Relaxed structures: P-3m1 CaMg2Sb2(10-11) on P-3m1 CaMg2Bi2(10-11)

1 cell of CaMg2Sb2(10-11) on 1 of CaMg2Bi2(10-11), with [1-210] along [1-210]; the film is strained by +1.8% and +1.6% in the plane and −0.6% along its normal. The learned potential PET-MAD placed the film on the substrate, for up to three pairs of terminations. DFT then relaxed up to 6 Å on each side of the interface, with the rest of the substrate held and the rest of the film rigid, and the same atoms of each slab alone.

The interface (14 Bi, 14 Ca, 28 Mg and 14 Sb atoms), relaxed in r2SCAN+rVV10:
70
Lattice="4.7341 0 0 -2.367 8.6799 0 0 0 61.44" pbc="T T F"
Mg -0.006 2.019 6.839
Bi 2.361 3.544 7.143
Ca -0.004 5.809 7.702
Bi 2.362 8.034 7.778
Mg 2.362 0.822 8.651
Mg 2.368 3.849 10.069
Bi -0.001 5.39 10.883
Ca 2.368 7.703 11.126
Bi 2.367 1.271 11.535
Mg 0 2.792 12.27
Mg 0 5.819 13.749
Bi 2.367 7.34 14.485
Ca 2.367 0.934 14.817
Bi 0 3.208 15.148
Mg 2.367 4.729 15.884
Mg 2.367 7.755 17.363
Bi 2.367 0.596 18.098
Ca 0 2.87 18.43
Bi 2.367 5.144 18.762
Mg 0 6.665 19.498
Mg 2.367 1.012 20.977
Bi 0 2.533 21.712
Ca 2.367 4.807 22.044
Bi 0 7.081 22.376
Mg 2.367 8.602 23.111
Mg 0 2.949 24.59
Bi 2.367 4.469 25.326
Ca -0.003 6.737 25.655
Bi -0.001 0.333 25.986
Mg 2.367 1.851 26.711
Mg 2.378 4.857 28.205
Bi 0.009 6.38 28.927
Ca 2.369 8.644 29.288
Bi 2.373 2.245 29.581
Mg 0.006 3.765 30.326
Mg 0.007 6.795 31.808
Sb 2.372 8.25 32.499
Ca 2.372 1.879 32.831
Sb 0.005 4.192 33.122
Mg 2.373 5.648 33.837
Mg 0.008 0.019 35.295
Sb 2.373 1.48 36.004
Ca 0.007 3.792 36.319
Sb 2.374 6.1 36.631
Mg 0.007 7.555 37.334
Mg 2.377 1.931 38.792
Sb 0.008 3.398 39.517
Ca 2.376 5.704 39.827
Sb 0.009 8.015 40.139
Mg 0.007 0.804 40.864
Mg 0.009 3.859 42.323
Sb 2.375 5.326 43.047
Ca 0.008 7.633 43.357
Sb 0.009 1.263 43.669
Mg 2.374 2.732 44.394
Mg 2.377 5.787 45.853
Sb 0.008 7.254 46.577
Ca 0.008 0.881 46.888
Sb 2.376 3.192 47.199
Mg 0.007 4.66 47.925
Mg 0.01 7.716 49.383
Sb 0.008 0.503 50.108
Ca 2.377 2.78 50.45
Sb 0.009 5.125 50.718
Mg 2.378 6.609 51.47
Mg 0.014 1.032 52.886
Sb 2.378 2.417 53.742
Ca 0.012 4.669 53.829
Sb 2.382 6.992 54.301
Mg 0.014 8.439 54.601

The slab of P-3m1 CaMg2Bi2(10-11) alone (14 Bi, 7 Ca and 14 Mg atoms), relaxed in r2SCAN+rVV10:
35
Lattice="4.7341 0 0 -2.367 8.6799 0 0 0 38.4" pbc="T T F"
Mg -0.006 2.019 7.614
Bi 2.361 3.544 7.918
Ca -0.004 5.809 8.477
Bi 2.362 8.034 8.553
Mg 2.362 0.822 9.426
Mg 2.368 3.849 10.843
Bi -0.001 5.39 11.658
Ca 2.368 7.703 11.901
Bi 2.367 1.271 12.31
Mg 0 2.792 13.045
Mg 0 5.819 14.524
Bi 2.367 7.34 15.26
Ca 2.367 0.934 15.591
Bi 0 3.208 15.923
Mg 2.367 4.729 16.659
Mg 2.367 7.755 18.138
Bi 2.367 0.596 18.873
Ca 0 2.87 19.205
Bi 2.367 5.144 19.537
Mg 0 6.665 20.273
Mg 2.367 1.012 21.752
Bi 0 2.533 22.487
Ca 2.367 4.807 22.819
Bi 0 7.081 23.151
Mg 2.367 8.602 23.886
Mg 0 2.949 25.365
Bi 2.367 4.469 26.101
Ca -0.001 6.719 26.497
Bi -0.005 0.34 26.754
Mg 2.364 1.879 27.553
Mg 2.368 4.94 28.973
Bi 0.002 6.404 29.89
Ca 2.367 8.619 29.906
Bi 2.364 2.184 30.495
Mg -0.002 3.719 30.781

The strained slab of P-3m1 CaMg2Sb2(10-11) alone (7 Ca, 14 Mg and 14 Sb atoms), relaxed in r2SCAN+rVV10:
35
Lattice="4.7341 0 0 -2.367 8.6799 0 0 0 35.84" pbc="T T F"
Mg 0.007 6.845 6.67
Sb 2.375 8.302 6.966
Ca 2.374 1.934 7.46
Sb 0.005 4.179 7.532
Mg 2.374 5.572 8.395
Mg 0.009 0.003 9.805
Sb 2.377 1.474 10.559
Ca 0.008 3.814 10.829
Sb 2.373 6.106 11.181
Mg 0.007 7.555 11.889
Mg 2.377 1.931 13.348
Sb 0.008 3.398 14.072
Ca 2.376 5.704 14.382
Sb 0.009 8.015 14.694
Mg 0.007 0.804 15.42
Mg 0.009 3.859 16.878
Sb 2.375 5.326 17.603
Ca 0.008 7.633 17.913
Sb 0.009 1.263 18.224
Mg 2.374 2.732 18.95
Mg 2.377 5.787 20.408
Sb 0.008 7.254 21.133
Ca 0.008 0.881 21.443
Sb 2.376 3.192 21.755
Mg 0.007 4.66 22.48
Mg 0.01 7.716 23.939
Sb 0.008 0.503 24.663
Ca 2.377 2.78 25.006
Sb 0.009 5.125 25.273
Mg 2.378 6.609 26.026
Mg 0.014 1.032 27.442
Sb 2.378 2.417 28.297
Ca 0.012 4.669 28.385
Sb 2.382 6.992 28.857
Mg 0.014 8.439 29.156
